Relaxed structures from a DFT study of gaseous TaMe4; name: tetramethyltantalum

They can include metastable forms and fragments. An ion may have rearranged or come apart. Learned potentials proposed many of the starting structures.

The cation of TaMe4 (4 C, 12 H and 1 Ta atoms, charge +1, singlet), relaxed in ωB97X-D3(BJ):
17
pbc="F F F"
Ta 0 -0.002 0
C 1.141 -0.767 1.567
H 1.629 0.055 2.123
H 1.926 -1.444 1.18
H 0.504 -1.335 2.27
C -1.875 -0.911 -0.005
H -1.875 -1.802 0.65
H -2.644 -0.205 0.363
H -2.151 -1.227 -1.028
C -0.226 2.055 0.248
H 0.417 2.603 -0.465
H -1.277 2.353 0.073
H 0.056 2.353 1.275
C 0.961 -0.38 -1.81
H 0.437 -1.179 -2.367
H 2.005 -0.699 -1.637
H 0.972 0.532 -2.435

The anion of TaMe4 (4 C, 12 H and 1 Ta atoms, charge -1, triplet), relaxed in ωB97X-D3(BJ):
17
pbc="F F F"
Ta 0 0.001 0.001
C -1.722 -1.391 0.29
H -1.429 -2.12 1.082
H -1.99 -1.995 -0.603
H -2.66 -0.91 0.642
C 0.132 1.084 1.95
H -0.823 1.642 2.084
H 0.944 1.84 2.011
H 0.239 0.432 2.843
C 1.635 -1.334 -0.727
H 1.842 -2.215 -0.083
H 1.316 -1.738 -1.716
H 2.61 -0.829 -0.898
C -0.046 1.643 -1.512
H 0.932 2.174 -1.453
H -0.152 1.304 -2.565
H -0.828 2.413 -1.344
